Relaxed surfaces of Ti2AlZn (P4/mmm)

Miller indices refer to the conventional cell with roughly a = 2.8 Å, c = 8.1 Å. A slab's termination, or an adsorbate's site, needn't be the most stable one. Unless it was free, the lattice is the bulk crystal's, which may come from another functional.

A (001) slab (2 Al, 4 Ti and 2 Zn atoms), relaxed in r2SCAN with the first 4 atoms held:
8
Lattice="2.8036 0 0 0 2.8036 0 0 0 28.607" pbc="T T F"
Zn 0 0 6.2
Ti 1.402 1.402 8.056
Al 0 0 10.066
Ti 1.402 1.402 12.075
Zn 0 0 14.031
Ti 1.402 1.402 15.985
Al 0 0 18.013
Ti 1.402 1.402 19.965

A (001) slab with Cl added as an adsorbate (10 Al, 1 Cl, 20 Ti and 10 Zn atoms), relaxed in r2SCAN with the first 20 atoms held:
41
Lattice="2.8036 5.6072 0 -5.6072 2.8036 0 0 0 28.607" pbc="T T F"
Zn 0 0 6.2
Zn -2.804 2.804 6.2
Zn 0 2.804 6.2
Zn -2.804 5.607 6.2
Zn 0 5.607 6.2
Ti -1.402 1.402 8.056
Ti -4.205 4.205 8.056
Ti -1.402 4.205 8.056
Ti 1.402 4.205 8.056
Ti -1.402 7.009 8.056
Al 0 0 10.066
Al -2.804 2.804 10.066
Al 0 2.804 10.066
Al -2.804 5.607 10.066
Al 0 5.607 10.066
Ti -1.402 1.402 12.075
Ti -4.205 4.205 12.075
Ti -1.402 4.205 12.075
Ti 1.402 4.205 12.075
Ti -1.402 7.009 12.075
Zn 0 0.001 14.031
Zn -2.803 2.804 14.031
Zn 0 2.804 14.033
Zn -2.805 5.607 14.031
Zn 0 5.606 14.031
Ti -1.407 1.401 15.983
Ti -4.205 4.2 15.983
Ti -1.402 4.211 15.983
Ti 1.407 4.206 15.983
Ti -1.402 7.009 15.985
Al -2.808 2.806 18.011
Al 0 2.804 17.981
Al -2.799 5.604 18.011
Al 0.003 5.612 18.011
Al 2.801 5.603 18.011
Ti -1.405 1.408 19.95
Ti -4.212 4.202 19.95
Ti -1.396 4.209 19.95
Ti 1.405 4.199 19.95
Ti -1.402 7.009 19.958
Cl 0 2.804 21.623

A (001) slab with Cl added as an adsorbate (10 Al, 1 Cl, 20 Ti and 10 Zn atoms), relaxed in r2SCAN with the first 20 atoms held:
41
Lattice="2.8036 5.6072 0 -5.6072 2.8036 0 0 0 28.607" pbc="T T F"
Zn 0 0 6.2
Zn -2.804 2.804 6.2
Zn 0 2.804 6.2
Zn -2.804 5.607 6.2
Zn 0 5.607 6.2
Ti -1.402 1.402 8.056
Ti -4.205 4.205 8.056
Ti -1.402 4.205 8.056
Ti 1.402 4.205 8.056
Ti -1.402 7.009 8.056
Al 0 0 10.066
Al -2.804 2.804 10.066
Al 0 2.804 10.066
Al -2.804 5.607 10.066
Al 0 5.607 10.066
Ti -1.402 1.402 12.075
Ti -4.205 4.205 12.075
Ti -1.402 4.205 12.075
Ti 1.402 4.205 12.075
Ti -1.402 7.009 12.075
Zn 0 0 14.033
Zn -2.802 2.804 14.033
Zn -0.002 2.805 14.03
Zn -2.801 5.606 14.03
Zn -0.002 5.607 14.033
Ti -1.398 1.398 15.988
Ti -4.206 4.213 15.987
Ti -1.402 4.205 16
Ti 1.402 4.198 15.987
Ti -1.406 7.013 15.988
Al 0 0 18
Al -2.806 2.806 17.991
Al -0.001 2.799 18.009
Al -2.802 5.612 18.009
Al 0.003 5.605 17.991
Ti -1.425 1.379 19.916
Ti -1.402 4.205 19.918
Ti -1.378 7.032 19.916
Ti -4.196 4.202 19.976
Ti 1.392 4.208 19.976
Cl 1.402 2.804 21.945

A (001) slab with OH added as an adsorbate (10 Al, 1 H, 1 O, 20 Ti and 10 Zn atoms), relaxed in r2SCAN with the first 20 atoms held:
42
Lattice="2.8036 5.6072 0 -5.6072 2.8036 0 0 0 28.607" pbc="T T F"
Zn 0 0 6.2
Zn -2.804 2.804 6.2
Zn 0 2.804 6.2
Zn -2.804 5.607 6.2
Zn 0 5.607 6.2
Ti -1.402 1.402 8.056
Ti -4.205 4.205 8.056
Ti -1.402 4.205 8.056
Ti 1.402 4.205 8.056
Ti -1.402 7.009 8.056
Al 0 0 10.066
Al -2.804 2.804 10.066
Al 0 2.804 10.066
Al -2.804 5.607 10.066
Al 0 5.607 10.066
Ti -1.402 1.402 12.075
Ti -4.205 4.205 12.075
Ti -1.402 4.205 12.075
Ti 1.402 4.205 12.075
Ti -1.402 7.009 12.075
Zn -5.606 2.804 14.03
Zn -2.803 2.803 14.03
Zn 0 2.804 14.035
Zn -2.804 5.608 14.03
Zn -0.001 5.607 14.03
Ti -1.412 1.399 15.978
Ti -4.203 4.195 15.978
Ti -1.404 4.215 15.978
Ti 1.412 4.208 15.979
Ti -1.402 7.009 15.988
Al -2.804 2.807 18.024
Al 0 2.803 17.956
Al -2.802 5.604 18.024
Al 0.003 5.608 18.024
Al 2.801 5.606 18.024
Ti -1.386 1.419 19.966
Ti -4.223 4.221 19.966
Ti -1.384 4.19 19.966
Ti 1.387 4.188 19.966
Ti -1.401 7.009 19.989
O 0.001 2.804 21.088
H 0.001 2.804 22.055

A (110) slab (5 Al, 10 Ti and 5 Zn atoms), relaxed in r2SCAN:
20
Lattice="3.9649 0 0 0 7.9319 0 0 0 22.6297" pbc="T T F"
Al 1.982 0 7.33
Ti 0 2.009 7.375
Ti 0 5.923 7.375
Zn 1.982 3.966 7.477
Al 0 0 9.274
Ti 1.982 1.992 9.338
Zn 0 3.966 9.322
Ti 1.982 5.94 9.338
Al 1.982 0 11.315
Ti 0 1.988 11.315
Zn 1.982 3.966 11.315
Ti 0 5.944 11.315
Ti 1.982 1.992 13.292
Zn 0 3.966 13.308
Ti 1.982 5.94 13.292
Al 0 0 13.356
Zn 1.982 3.966 15.153
Al 1.982 0 15.3
Ti 0 2.009 15.255
Ti 0 5.923 15.255

A (110) slab with Cl added as an adsorbate (10 Al, 1 Cl, 20 Ti and 10 Zn atoms), relaxed in r2SCAN with the first 24 atoms held:
41
Lattice="7.9297 0 0 0 7.9319 0 0 0 22.6297" pbc="T T F"
Al 1.982 0 6.08
Al 5.947 0 6.08
Ti 0 2.009 6.125
Ti 3.965 2.009 6.125
Ti 0 5.923 6.125
Ti 3.965 5.923 6.125
Zn 1.982 3.966 6.227
Zn 5.947 3.966 6.227
Al 0 0 8.024
Al 3.965 0 8.024
Ti 1.982 1.992 8.088
Ti 5.947 1.992 8.088
Zn 0 3.966 8.072
Zn 3.965 3.966 8.072
Ti 1.982 5.94 8.088
Ti 5.947 5.94 8.088
Al 1.982 0 10.065
Al 5.947 0 10.065
Ti 0 1.988 10.065
Ti 3.965 1.988 10.065
Zn 1.982 3.966 10.065
Zn 5.947 3.966 10.065
Ti 0 5.944 10.065
Ti 3.965 5.944 10.065
Zn 3.965 3.967 11.971
Al 0 0.001 12.133
Al 3.965 0.001 12.084
Ti 1.966 1.993 12.053
Ti 5.964 1.993 12.053
Zn 0 3.967 12.055
Ti 1.966 5.941 12.053
Ti 5.964 5.941 12.053
Zn 2.116 3.968 13.839
Zn 5.815 3.967 13.841
Ti 3.964 1.959 13.984
Ti 3.964 5.976 13.984
Al 1.957 0.001 14.055
Al 5.972 0.002 14.056
Ti 0 2.053 14.084
Ti 0 5.881 14.085
Cl 0.005 3.967 15.734

A (110) slab with Cl added as an adsorbate (10 Al, 1 Cl, 20 Ti and 10 Zn atoms), relaxed in r2SCAN with the first 24 atoms held:
41
Lattice="7.9297 0 0 0 7.9319 0 0 0 22.6297" pbc="T T F"
Al 1.982 0 6.08
Al 5.947 0 6.08
Ti 0 2.009 6.125
Ti 3.965 2.009 6.125
Ti 0 5.923 6.125
Ti 3.965 5.923 6.125
Zn 1.982 3.966 6.227
Zn 5.947 3.966 6.227
Al 0 0 8.024
Al 3.965 0 8.024
Ti 1.982 1.992 8.088
Ti 5.947 1.992 8.088
Zn 0 3.966 8.072
Zn 3.965 3.966 8.072
Ti 1.982 5.94 8.088
Ti 5.947 5.94 8.088
Al 1.982 0 10.065
Al 5.947 0 10.065
Ti 0 1.988 10.065
Ti 3.965 1.988 10.065
Zn 1.982 3.966 10.065
Zn 5.947 3.966 10.065
Ti 0 5.944 10.065
Ti 3.965 5.944 10.065
Al 7.925 0 12.017
Zn 0 3.966 12.027
Al 3.966 0 12.097
Ti 2.007 1.985 12.068
Ti 5.926 1.982 12.059
Zn 3.964 3.966 12.082
Ti 2.007 5.946 12.068
Ti 5.926 5.95 12.059
Zn 2.009 3.966 13.925
Zn 5.922 3.966 13.91
Al 1.838 0 13.974
Al 6.112 0 13.965
Ti 7.923 2.056 13.966
Ti 7.923 5.876 13.966
Ti 3.966 2.012 14.075
Ti 3.966 5.92 14.075
Cl 3.702 0 15.722

A (110) slab with OH added as an adsorbate (10 Al, 1 H, 1 O, 20 Ti and 10 Zn atoms), relaxed in r2SCAN with the first 24 atoms held:
42
Lattice="7.9297 0 0 0 7.9319 0 0 0 22.6297" pbc="T T F"
Al 1.982 0 6.08
Al 5.947 0 6.08
Ti 0 2.009 6.125
Ti 3.965 2.009 6.125
Ti 0 5.923 6.125
Ti 3.965 5.923 6.125
Zn 1.982 3.966 6.227
Zn 5.947 3.966 6.227
Al 0 0 8.024
Al 3.965 0 8.024
Ti 1.982 1.992 8.088
Ti 5.947 1.992 8.088
Zn 0 3.966 8.072
Zn 3.965 3.966 8.072
Ti 1.982 5.94 8.088
Ti 5.947 5.94 8.088
Al 1.982 0 10.065
Al 5.947 0 10.065
Ti 0 1.988 10.065
Ti 3.965 1.988 10.065
Zn 1.982 3.966 10.065
Zn 5.947 3.966 10.065
Ti 0 5.944 10.065
Ti 3.965 5.944 10.065
Zn 0.001 3.966 11.953
Zn 3.965 3.966 12.003
Al 0 0 12.08
Al 3.965 0 12.149
Ti 2.002 2.001 12.063
Ti 5.928 2.001 12.063
Ti 2.002 5.931 12.063
Ti 5.928 5.931 12.063
Zn 1.771 3.966 13.888
Zn 6.162 3.966 13.885
Ti 0 1.922 14.003
Ti 0 6.01 14.003
Al 2.045 0 14.076
Al 5.886 0 14.075
Ti 3.963 2.162 14.083
Ti 3.963 5.77 14.083
O 3.949 3.966 15.182
H 3.911 3.966 16.145

A (110) slab with OH added as an adsorbate (10 Al, 1 H, 1 O, 20 Ti and 10 Zn atoms), relaxed in r2SCAN with the first 24 atoms held:
42
Lattice="7.9297 0 0 0 7.9319 0 0 0 22.6297" pbc="T T F"
Al 1.982 0 6.08
Al 5.947 0 6.08
Ti 0 2.009 6.125
Ti 3.965 2.009 6.125
Ti 0 5.923 6.125
Ti 3.965 5.923 6.125
Zn 1.982 3.966 6.227
Zn 5.947 3.966 6.227
Al 0 0 8.024
Al 3.965 0 8.024
Ti 1.982 1.992 8.088
Ti 5.947 1.992 8.088
Zn 0 3.966 8.072
Zn 3.965 3.966 8.072
Ti 1.982 5.94 8.088
Ti 5.947 5.94 8.088
Al 1.982 0 10.065
Al 5.947 0 10.065
Ti 0 1.988 10.065
Ti 3.965 1.988 10.065
Zn 1.982 3.966 10.065
Zn 5.947 3.966 10.065
Ti 0 5.944 10.065
Ti 3.965 5.944 10.065
Al 3.971 0 12.033
Zn 3.965 3.966 12.032
Al 0.001 0 12.05
Ti 1.96 1.987 12.075
Ti 5.966 1.99 12.06
Zn 0.007 3.966 12.104
Ti 1.96 5.945 12.076
Ti 5.966 5.942 12.061
Zn 6.015 3.966 13.938
Al 2.12 0 14.016
Al 5.766 0 13.985
Ti 3.976 2.067 13.974
Zn 1.929 3.966 13.961
Ti 3.976 5.865 13.975
Ti 0.025 1.928 14.073
Ti 0.024 6.003 14.072
O 0.553 0.002 15.17
H 0.688 0.003 16.125

A (110) slab with OH added as an adsorbate (10 Al, 1 H, 1 O, 20 Ti and 10 Zn atoms), relaxed in r2SCAN with the first 24 atoms held:
42
Lattice="7.9297 0 0 0 7.9319 0 0 0 22.6297" pbc="T T F"
Al 1.982 0 6.08
Al 5.947 0 6.08
Ti 0 2.009 6.125
Ti 3.965 2.009 6.125
Ti 0 5.923 6.125
Ti 3.965 5.923 6.125
Zn 1.982 3.966 6.227
Zn 5.947 3.966 6.227
Al 0 0 8.024
Al 3.965 0 8.024
Ti 1.982 1.992 8.088
Ti 5.947 1.992 8.088
Zn 0 3.966 8.072
Zn 3.965 3.966 8.072
Ti 1.982 5.94 8.088
Ti 5.947 5.94 8.088
Al 1.982 0 10.065
Al 5.947 0 10.065
Ti 0 1.988 10.065
Ti 3.965 1.988 10.065
Zn 1.982 3.966 10.065
Zn 5.947 3.966 10.065
Ti 0 5.944 10.065
Ti 3.965 5.944 10.065
Zn 7.927 3.96 12.004
Ti 1.992 5.946 12.036
Ti 5.936 5.95 12.036
Al 0 0.004 12.088
Al 3.962 0.009 12.117
Ti 1.991 1.998 12.058
Ti 5.941 1.998 12.052
Zn 3.964 3.954 12.099
Zn 1.916 3.975 13.861
Zn 6.007 3.973 13.858
Ti 7.926 1.994 13.981
Ti 3.967 5.93 13.979
Ti 7.925 5.931 13.984
Al 1.972 7.912 14.034
Al 5.955 7.916 14.035
Ti 3.956 1.989 14.28
O 3.881 2.515 15.998
H 3.549 2.67 16.88
